Relaxed structures: Pmn21 Ag3PS4(010) on R-3 BaSnF6(11-20)

2 cells of Ag3PS4(010) on 3 of BaSnF6(11-20), with [100] along [0001]; the film is strained by −2.3% and −3.2% in the plane and +3.3% along its normal. The learned potential PET-MAD placed the film on the substrate, for up to three pairs of terminations. DFT then relaxed up to 6 Å on each side of the interface, with the rest of the substrate held and the rest of the film rigid, and the same atoms of each slab alone.

The interface (48 Ag, 15 Ba, 90 F, 16 P, 64 S and 15 Sn atoms), relaxed in r2SCAN+rVV10:
248
Lattice="3.6585 6.3382 0 -10.9806 6.3382 0 0 0 60.48" pbc="T T F"
F 0.851 2.129 7.157
F -5.25 8.467 7.157
F -0.37 8.467 7.157
F -6.449 3.863 7.465
F -1.569 3.863 7.465
F -7.67 10.201 7.465
F -3.837 4.99 8.144
F 1.042 4.99 8.144
F -5.059 11.329 8.144
Sn -3.077 3.184 8.507
Sn 1.802 3.184 8.507
Sn -4.299 9.522 8.507
Ba -6.084 6.325 8.729
Ba -1.204 6.325 8.729
Ba -7.305 12.664 8.729
F -2.262 1.412 8.945
F -8.363 7.75 8.945
F -3.484 7.75 8.945
F -4.569 2.666 9.716
F 0.311 2.666 9.716
F -5.79 9.004 9.716
F -2.153 4.037 10.067
F -8.254 10.375 10.067
F -3.374 10.375 10.067
F -9.478 5.479 10.827
F -4.598 5.479 10.827
F 0.281 5.479 10.827
F -0.87 0.502 11.248
F -6.971 6.84 11.248
F -2.091 6.84 11.248
F -9.217 8.132 11.898
F -4.337 8.132 11.898
F 0.543 8.132 11.898
Ba -0.621 3.169 12.263
Sn -8.54 6.334 12.344
Sn -3.66 6.334 12.344
Sn 1.22 6.334 12.344
Ba -6.721 9.507 12.263
Ba -1.842 9.507 12.263
F -2.982 4.525 12.744
F 1.898 4.525 12.744
F -4.203 10.863 12.744
F -5.235 5.825 13.415
F -0.356 5.825 13.415
F -6.456 12.163 13.415
F -1.488 0.873 13.831
F -7.589 7.211 13.831
F -2.71 7.211 13.831
F 0.878 2.297 14.487
F -5.223 8.635 14.487
F -0.343 8.635 14.487
F -6.356 3.682 14.902
F -1.476 3.682 14.902
F -7.577 10.02 14.902
F -8.609 4.983 15.574
F -3.729 4.983 15.574
F 1.15 4.983 15.574
Ba 0 0 15.989
Sn -3.05 3.169 15.989
Sn 1.829 3.169 15.989
Ba -6.101 6.338 15.989
Ba -1.221 6.338 15.989
Sn -4.272 9.507 15.989
F -8.472 7.694 16.404
F -3.593 7.694 16.404
F 1.287 7.694 16.404
F 0.255 2.656 17.075
F -5.846 8.994 17.075
F -0.966 8.994 17.075
F -6.979 4.042 17.491
F -2.099 4.042 17.491
F -8.2 10.38 17.491
F -4.613 5.466 18.147
F 0.267 5.466 18.147
F -5.834 11.804 18.147
F -0.866 0.513 18.562
F -6.967 6.851 18.562
F -2.087 6.851 18.562
F -3.119 1.814 19.233
F -9.22 8.152 19.233
F -4.34 8.152 19.233
Sn -8.535 6.345 19.629
Sn -3.665 6.343 19.629
Sn 1.214 6.345 19.638
Ba -5.484 3.166 19.696
Ba -0.601 3.171 19.678
Ba -6.708 9.52 19.697
F -7.86 4.546 20.073
F -2.993 4.546 20.066
F 1.902 4.547 20.056
F -5.223 5.843 20.744
F -0.372 5.827 20.697
F -10.085 5.853 20.743
F -1.479 0.855 21.14
F -7.587 7.192 21.145
F -2.746 7.191 21.157
F -0.299 8.56 21.774
F 0.977 2.382 21.865
F -5.211 8.679 21.929
F -1.592 3.577 22.165
F -7.567 10.126 22.232
F -2.758 10.024 22.284
F 0.991 4.968 22.891
F -3.871 4.844 23.045
F -4.978 11.313 23.116
Ba 0.088 0.164 23.246
Ba -1.327 6.209 23.234
Ba -6.116 6.357 23.278
Sn -3.088 3.033 23.364
Sn -9.08 9.623 23.396
Sn -4.245 9.488 23.474
F -8.302 7.827 23.745
F -3.582 7.638 23.802
F 1.351 7.607 23.821
F -1.042 8.661 24.235
F 0.421 2.63 24.484
F -5.746 8.877 24.561
F -2.023 3.989 24.687
F -8.201 10.849 24.681
F -6.929 4.091 24.906
S -9.677 6.278 26.748
S -4.144 3.262 26.807
S -2.489 6.144 26.793
S -8.019 9.149 26.798
Ag -6.401 3.887 27.528
Ag -0.796 0.8 27.686
Ag 1.271 4.34 27.69
Ag -4.279 7.541 27.693
S -1.069 3.352 27.943
P -2.836 4.404 27.87
S -6.588 6.423 27.924
P -8.37 7.453 27.853
Ag -1.317 7.773 28.324
Ag -6.867 10.817 28.302
S 0.875 6.423 28.988
S -4.639 9.599 29.002
S -3.62 4.888 29.731
S -9.186 7.902 29.711
Ag -0.463 2.97 30.369
Ag -5.932 6.127 30.364
S -2.003 8.124 30.736
S -7.527 11.23 30.723
P 1.701 5.942 30.815
P -3.788 9.116 30.817
Ag -3.502 3.06 31.462
Ag -2.005 5.634 31.498
Ag -9.037 6.147 31.491
Ag -7.546 8.721 31.463
S -1.674 1.336 31.872
S -7.165 4.505 31.872
S 0.354 4.827 31.877
S -5.137 7.996 31.877
S -4.217 3.239 33.97
S -2.585 6.088 33.973
S -9.707 6.408 33.97
S -8.076 9.257 33.973
Ag -1.078 0.868 34.342
Ag -6.569 4.037 34.342
Ag 1.035 4.571 34.352
Ag -4.455 7.74 34.352
S -1.104 3.333 35.126
P -2.873 4.36 35.052
S -6.595 6.502 35.126
P -8.364 7.529 35.052
Ag -1.364 7.72 35.426
Ag -6.855 10.89 35.426
S 0.895 6.423 36.043
S -4.596 9.592 36.043
S -3.676 4.839 36.881
S -9.166 8.008 36.881
Ag -0.441 2.964 37.503
Ag -5.931 6.133 37.503
S -2.026 8.09 37.801
S -7.516 11.259 37.801
P 1.697 5.947 37.872
P -3.794 9.116 37.872
Ag -3.545 2.986 38.574
Ag -1.993 5.62 38.581
Ag -9.035 6.155 38.574
Ag -7.483 8.789 38.581
S -1.674 1.336 38.951
S -7.165 4.505 38.951
S 0.354 4.827 38.956
S -5.137 7.996 38.956
S -4.217 3.239 41.049
S -9.707 6.408 41.049
S -2.585 6.088 41.052
S -8.076 9.257 41.052
Ag -1.078 0.868 41.421
Ag -6.569 4.037 41.421
Ag 1.035 4.571 41.431
Ag -4.455 7.74 41.431
P -2.873 4.36 42.131
P -8.364 7.529 42.131
S -1.104 3.333 42.205
S -6.595 6.502 42.205
Ag -1.364 7.72 42.505
Ag -6.855 10.89 42.505
S 0.895 6.423 43.122
S -4.596 9.592 43.122
S -3.676 4.839 43.96
S -9.166 8.008 43.96
Ag -0.441 2.964 44.582
Ag -5.931 6.133 44.582
S -2.026 8.09 44.88
S -7.516 11.259 44.88
P 1.697 5.947 44.951
P -3.794 9.116 44.951
Ag -3.545 2.986 45.653
Ag -1.993 5.62 45.661
Ag -9.035 6.155 45.653
Ag -7.483 8.789 45.661
S -1.674 1.336 46.03
S -7.165 4.505 46.03
S 0.354 4.827 46.035
S -5.137 7.996 46.035
S -4.217 3.239 48.128
S -2.585 6.088 48.131
S -9.707 6.408 48.128
S -8.076 9.257 48.131
Ag -1.115 0.832 48.549
Ag -6.605 4.001 48.549
Ag 1.071 4.625 48.563
Ag -4.42 7.795 48.563
P -2.863 4.354 49.177
P -8.353 7.523 49.177
S -1.09 3.339 49.273
S -6.58 6.508 49.273
Ag -1.402 7.729 49.675
Ag -6.893 10.899 49.675
S 0.914 6.422 50.326
S -4.577 9.591 50.326
S -3.692 4.832 51.005
S -9.182 8.002 51.005
Ag -0.406 2.949 51.694
Ag -5.896 6.118 51.694
S -2.009 8.093 52.104
S -7.499 11.262 52.104
Ag -1.698 5.538 52.25
P 1.711 5.95 52.197
Ag -7.188 8.708 52.25
P -3.779 9.119 52.197
Ag -3.297 2.758 52.26
Ag -8.787 5.927 52.26
S -1.602 1.321 53.273
S -7.093 4.49 53.273
S 0.394 4.802 53.272
S -5.096 7.971 53.272

The strained slab of Pmn21 Ag3PS4(010) alone (48 Ag, 16 P and 64 S atoms), relaxed in r2SCAN+rVV10:
128
Lattice="3.6585 6.3382 0 -10.9806 6.3382 0 0 0 40.32" pbc="T T F"
S -4.131 3.198 6.9
S -2.469 6.069 6.896
S -9.622 6.366 6.899
S -7.961 9.238 6.896
Ag -0.742 0.779 7.905
Ag -6.23 3.952 7.906
Ag 1.317 4.339 7.9
Ag -4.173 7.506 7.901
P -2.822 4.358 7.975
P -8.314 7.527 7.975
S -1.045 3.328 8.078
S -6.535 6.5 8.077
Ag -1.285 7.695 8.448
Ag -6.774 10.861 8.448
S 0.909 6.421 9.164
S -4.58 9.59 9.164
S -3.622 4.828 9.848
S -9.113 7.997 9.848
Ag -0.442 2.979 10.516
Ag -5.933 6.149 10.516
S -1.969 8.091 10.882
S -7.459 11.26 10.881
P 1.749 5.94 10.983
P -3.741 9.109 10.983
Ag -3.475 3.033 11.616
Ag -1.992 5.587 11.626
Ag -8.965 6.202 11.614
Ag -7.483 8.757 11.626
S -1.627 1.332 12.033
S -7.117 4.501 12.033
S 0.401 4.822 12.038
S -5.089 7.991 12.038
S -4.169 3.235 14.132
S -2.538 6.084 14.135
S -9.66 6.404 14.132
S -8.029 9.253 14.135
Ag -1.031 0.864 14.504
Ag -6.521 4.033 14.504
Ag 1.082 4.566 14.513
Ag -4.408 7.736 14.513
P -2.826 4.356 15.214
P -8.316 7.525 15.214
S -1.057 3.329 15.288
S -6.547 6.498 15.288
Ag -1.317 7.716 15.587
Ag -6.807 10.885 15.587
S 0.942 6.419 16.205
S -4.548 9.588 16.205
S -3.629 4.835 17.043
S -9.119 8.004 17.043
Ag -0.394 2.959 17.665
Ag -5.884 6.129 17.665
P 1.744 5.942 18.034
S -1.979 8.086 17.963
P -3.746 9.111 18.034
S -7.469 11.255 17.963
Ag -3.498 2.982 18.736
Ag -1.946 5.615 18.743
Ag -8.988 6.151 18.736
Ag -7.436 8.785 18.743
S -1.627 1.332 19.112
S -7.117 4.501 19.112
S 0.401 4.822 19.117
S -5.089 7.991 19.117
S -4.169 3.235 21.211
S -2.538 6.084 21.214
S -9.66 6.404 21.211
S -8.029 9.253 21.214
Ag -1.031 0.864 21.583
Ag -6.521 4.033 21.583
Ag 1.082 4.566 21.592
Ag -4.408 7.736 21.592
P -2.826 4.356 22.293
P -8.316 7.525 22.293
S -1.057 3.329 22.367
S -6.547 6.498 22.367
Ag -1.317 7.716 22.666
Ag -6.807 10.885 22.666
S 0.942 6.419 23.284
S -4.548 9.588 23.284
S -3.629 4.835 24.122
S -9.119 8.004 24.122
Ag -0.394 2.959 24.744
Ag -5.884 6.129 24.744
S -1.979 8.086 25.042
S -7.469 11.255 25.042
P 1.744 5.942 25.113
P -3.746 9.111 25.113
Ag -3.498 2.982 25.815
Ag -1.946 5.615 25.822
Ag -8.988 6.151 25.815
Ag -7.436 8.785 25.822
S -1.627 1.332 26.191
S -7.117 4.501 26.191
S 0.401 4.822 26.196
S -5.089 7.991 26.196
S -4.169 3.235 28.29
S -2.538 6.084 28.293
S -9.66 6.404 28.29
S -8.029 9.253 28.293
Ag -1.067 0.827 28.71
Ag -6.558 3.996 28.71
Ag 1.118 4.621 28.725
Ag -4.372 7.79 28.725
P -2.816 4.349 29.339
P -8.306 7.519 29.339
S -1.042 3.335 29.434
S -6.533 6.504 29.434
Ag -1.355 7.725 29.836
Ag -6.845 10.894 29.836
S 0.961 6.418 30.488
S -4.529 9.587 30.488
S -3.645 4.828 31.166
S -9.135 7.997 31.166
Ag -0.359 2.945 31.856
Ag -5.849 6.114 31.856
S -1.962 8.089 32.266
S -7.452 11.258 32.266
Ag -3.25 2.754 32.422
Ag -1.651 5.534 32.411
Ag -8.74 5.923 32.422
P 1.758 5.946 32.359
Ag -7.141 8.703 32.411
P -3.732 9.115 32.359
S -1.555 1.317 33.435
S -7.045 4.486 33.435
S 0.441 4.798 33.434
S -5.049 7.967 33.434
